Relaxed surfaces of HfMnCrO7 (P-31c)

Miller indices refer to the conventional cell with roughly a = 4.9 Å, c = 23.2 Å. A slab's termination, or an adsorbate's site, needn't be the most stable one. Unless it was free, the lattice is the bulk crystal's, which may come from another functional.

A (0001) slab (4 Cr, 4 Hf, 4 Mn and 28 O atoms, net moment 12 μB), relaxed in r2SCAN+rVV10+U:
40
Lattice="4.9357 0 0 -2.4678 4.2744 0 0 0 37.8842" pbc="T T F"
O 0 2.85 7.501
Cr 0 2.85 9.057
O -0.686 1.453 9.656
O 1.553 2.954 9.656
O -0.867 4.142 9.656
Hf 0 0 10.935
O 3.19 0 12.12
O 0.873 1.512 12.12
O -1.595 2.762 12.12
Mn 2.468 1.425 13.144
Mn 0 2.85 13.144
O 1.747 0 14.168
O -0.874 1.513 14.168
O 1.594 2.761 14.168
Hf 0 0 15.35
O 0.68 1.453 16.631
O -1.55 2.959 16.631
O 0.87 4.137 16.631
Cr 0 2.85 17.231
O 0 2.85 18.792
O 2.468 1.425 19.092
Cr 2.468 1.425 20.653
O 1.598 0.138 21.254
O 4.017 1.315 21.254
O 1.788 2.822 21.254
Hf 0 0 22.534
O 3.188 0 23.716
O 0.873 1.513 23.716
O -1.594 2.761 23.716
Mn 2.468 1.425 24.741
Mn 0 2.85 24.74
O 1.746 0 25.765
O -0.873 1.512 25.765
O 1.595 2.762 25.765
Hf 0 0 26.949
O 3.335 0.132 28.228
O 0.915 1.32 28.228
O 3.154 2.822 28.228
Cr 2.468 1.425 28.827
O 2.468 1.425 30.383

A (0001) slab (8 Cr, 8 Hf, 8 Mn and 56 O atoms, net moment 24 μB), relaxed in r2SCAN+rVV10+U with the first 42 atoms held:
80
Lattice="4.9357 0 0 -2.4678 4.2744 0 0 0 61.059" pbc="T T F"
O 0 2.85 18.797
O 2.468 1.425 19.087
Cr 2.468 1.425 20.649
O 1.598 0.138 21.249
O 4.017 1.315 21.249
O 1.788 2.821 21.249
Hf 0 0 22.529
O 3.189 0 23.712
O 0.873 1.513 23.712
O -1.594 2.762 23.712
Mn 2.468 1.425 24.736
Mn 0 2.85 24.736
O 1.747 0 25.76
O -0.873 1.513 25.76
O 1.594 2.762 25.76
Hf 0 0 26.942
O 3.337 0.138 28.222
O 0.918 1.315 28.222
O 3.148 2.821 28.222
Cr 2.468 1.425 28.823
O 2.468 1.425 30.384
O 0 2.85 30.675
Cr 0 2.85 32.236
O -0.68 1.453 32.837
O 1.549 2.959 32.837
O -0.869 4.137 32.837
Hf 0 0 34.117
O 3.189 0 35.299
O 0.874 1.513 35.299
O -1.594 2.761 35.299
Mn 2.468 1.425 36.323
Mn 0 2.85 36.323
O 1.747 0 37.347
O -0.874 1.513 37.347
O 1.594 2.761 37.347
Hf 0 0 38.53
O 0.68 1.453 39.81
O -1.549 2.959 39.81
O 0.869 4.137 39.81
Cr 0 2.85 40.41
O 0 2.85 41.972
O 2.468 1.425 42.262
O 0 2.85 7.505
Cr 0 2.85 9.061
O -0.686 1.452 9.66
O 1.553 2.954 9.66
O -0.867 4.143 9.66
Hf 0 0 10.939
O 3.19 0 12.123
O 0.873 1.512 12.123
O -1.595 2.762 12.123
Mn 2.468 1.425 13.147
Mn 0 2.85 13.147
O 1.747 0 14.172
O -0.874 1.513 14.172
O 1.594 2.761 14.172
Hf 0 0 15.354
O 0.68 1.453 16.634
O -1.549 2.959 16.634
O 0.87 4.137 16.634
Cr 0 2.85 17.235
Cr 2.468 1.425 43.824
O 1.598 0.138 44.424
O 4.017 1.315 44.424
O 1.788 2.822 44.424
Hf 0 0 45.705
O 3.188 0 46.887
O 0.873 1.513 46.887
O -1.594 2.761 46.887
Mn 2.468 1.425 47.911
Mn 0 2.85 47.912
O 1.746 0 48.936
O -0.873 1.512 48.936
O 1.595 2.762 48.936
Hf 0 0 50.12
O 3.335 0.132 51.399
O 0.915 1.321 51.399
O 3.154 2.822 51.399
Cr 2.468 1.425 51.998
O 2.468 1.425 53.554
